Relaxed structures: Mg2TiO4

In Mg2TiO4, one Mg atom in 8 (4-fold site) was replaced by Sb or Au. All runs used one cell of 28 atoms, in which the atoms and the lattice relaxed.

Sb substituting for Mg (4-fold site) in Mg2TiO4 (P4122), 1 in 8, spin-polarized, relaxed in HSE06 (VASP):
{"group": "C2", "cell": {"a": 8.631, "b": 8.433, "c": 8.525, "beta": 92.31}, "sites": [["Mg", "2a", 0, 0.2569, 0], ["Mg", "4c", 0.1301, 0.8766, 0.1182], ["Mg", "4c", 0.1319, 0.1221, 0.3722], ["Mg", "4c", 0.2462, 0.995, 0.7527], ["O", "4c", 0.1106, 0.138, 0.6229], ["O", "4c", 0.1113, 0.853, 0.8763], ["O", "4c", 0.1156, 0.6268, 0.1057], ["O", "4c", 0.1185, 0.6121, 0.6386], ["O", "4c", 0.1217, 0.3948, 0.8637], ["O", "4c", 0.1228, 0.3687, 0.3891], ["O", "4c", 0.1518, 0.123, 0.1235], ["O", "4c", 0.1644, 0.8852, 0.35], ["Sb", "2b", 0, 0.7748, 0.5], ["Ti", "4c", 0.1112, 0.3623, 0.6236], ["Ti", "4c", 0.132, 0.6267, 0.8849]]}

Sb substituting for Mg (4-fold site) in Mg2TiO4 (P4122), 1 in 8, spin-polarized, relaxed in PBEsol (VASP):
{"group": "C2", "cell": {"a": 8.619, "b": 8.472, "c": 8.504, "beta": 91.89}, "sites": [["Mg", "2a", 0, 0.2544, 0], ["Mg", "4c", 0.1294, 0.8765, 0.1185], ["Mg", "4c", 0.1312, 0.1244, 0.3722], ["Mg", "4c", 0.2466, 0.9955, 0.7525], ["O", "4c", 0.1118, 0.853, 0.8758], ["O", "4c", 0.1122, 0.1395, 0.6225], ["O", "4c", 0.1145, 0.6269, 0.1081], ["O", "4c", 0.1214, 0.3701, 0.3899], ["O", "4c", 0.122, 0.6097, 0.6409], ["O", "4c", 0.1229, 0.3927, 0.8639], ["O", "4c", 0.1498, 0.1215, 0.1243], ["O", "4c", 0.1617, 0.8876, 0.3534], ["Sb", "2b", 0, 0.7711, 0.5], ["Ti", "4c", 0.1124, 0.3633, 0.6262], ["Ti", "4c", 0.1313, 0.6265, 0.8844]]}

Sb substituting for Mg (4-fold site) in Mg2TiO4 (P4122), 1 in 8, spin-polarized, relaxed in r2SCAN (VASP):
{"group": "C2", "cell": {"a": 8.623, "b": 8.458, "c": 8.524, "beta": 92.08}, "sites": [["Mg", "2a", 0, 0.2558, 0], ["Mg", "4c", 0.1292, 0.8771, 0.1182], ["Mg", "4c", 0.1309, 0.123, 0.372], ["Mg", "4c", 0.2466, 0.9952, 0.7526], ["O", "4c", 0.1118, 0.1376, 0.6221], ["O", "4c", 0.1119, 0.854, 0.8767], ["O", "4c", 0.1151, 0.6277, 0.1078], ["O", "4c", 0.1209, 0.6109, 0.6396], ["O", "4c", 0.1229, 0.3682, 0.3884], ["O", "4c", 0.1235, 0.3935, 0.8651], ["O", "4c", 0.1494, 0.1223, 0.1242], ["O", "4c", 0.1615, 0.8868, 0.3507], ["Sb", "2b", 0, 0.7725, 0.5], ["Ti", "4c", 0.1124, 0.3626, 0.6251], ["Ti", "4c", 0.1321, 0.6269, 0.8847]]}

Au substituting for Mg (4-fold site) in Mg2TiO4 (P4122), 1 in 8, spin-polarized, relaxed in HSE06 (VASP):
{"group": "C2", "cell": {"a": 8.614, "b": 8.321, "c": 8.553, "beta": 90.88}, "sites": [["Au", "2b", 0, 0.8087, 0.5], ["Mg", "2a", 0, 0.2448, 0], ["Mg", "4c", 0.1284, 0.8748, 0.119], ["Mg", "4c", 0.1328, 0.1233, 0.375], ["Mg", "4c", 0.248, 0.5005, 0.2519], ["O", "4c", 0.1095, 0.1381, 0.6224], ["O", "4c", 0.1112, 0.6251, 0.1053], ["O", "4c", 0.1131, 0.3715, 0.3957], ["O", "4c", 0.1151, 0.8574, 0.8777], ["O", "4c", 0.1204, 0.3837, 0.8599], ["O", "4c", 0.1282, 0.6064, 0.6507], ["O", "4c", 0.1514, 0.1188, 0.1255], ["O", "4c", 0.1646, 0.874, 0.3516], ["Ti", "4c", 0.1131, 0.3676, 0.6359], ["Ti", "4c", 0.1289, 0.6321, 0.8763]]}

Au substituting for Mg (4-fold site) in Mg2TiO4 (P4122), 1 in 8, spin-polarized, relaxed in PBEsol (VASP):
{"group": "C2", "cell": {"a": 8.622, "b": 8.321, "c": 8.551, "beta": 90.91}, "sites": [["Au", "2b", 0, 0.814, 0.5], ["Mg", "2a", 0, 0.244, 0], ["Mg", "4c", 0.1289, 0.8743, 0.1191], ["Mg", "4c", 0.1333, 0.123, 0.3765], ["Mg", "4c", 0.2493, 0.4995, 0.2529], ["O", "4c", 0.1085, 0.1377, 0.6225], ["O", "4c", 0.1117, 0.6242, 0.1058], ["O", "4c", 0.1139, 0.3715, 0.3959], ["O", "4c", 0.1141, 0.8582, 0.8781], ["O", "4c", 0.1208, 0.3839, 0.8609], ["O", "4c", 0.1271, 0.6069, 0.6492], ["O", "4c", 0.1511, 0.1188, 0.1269], ["O", "4c", 0.1655, 0.8726, 0.3519], ["Ti", "4c", 0.1115, 0.3685, 0.6361], ["Ti", "4c", 0.1284, 0.632, 0.8765]]}

Au substituting for Mg (4-fold site) in Mg2TiO4 (P4122), 1 in 8, spin-polarized, relaxed in r2SCAN (VASP):
{"group": "C2", "cell": {"a": 8.62, "b": 8.334, "c": 8.559, "beta": 90.94}, "sites": [["Au", "2b", 0, 0.8112, 0.5], ["Mg", "2a", 0, 0.2446, 0], ["Mg", "4c", 0.1284, 0.8752, 0.1183], ["Mg", "4c", 0.1323, 0.1229, 0.3751], ["Mg", "4c", 0.2487, 0.4997, 0.2523], ["O", "4c", 0.1097, 0.1368, 0.6217], ["O", "4c", 0.1118, 0.6256, 0.1065], ["O", "4c", 0.1141, 0.3707, 0.3951], ["O", "4c", 0.1146, 0.8587, 0.8781], ["O", "4c", 0.1212, 0.3836, 0.8615], ["O", "4c", 0.1288, 0.6063, 0.6496], ["O", "4c", 0.1499, 0.1188, 0.1265], ["O", "4c", 0.164, 0.8743, 0.3501], ["Ti", "4c", 0.1132, 0.3675, 0.6356], ["Ti", "4c", 0.1287, 0.632, 0.8765]]}
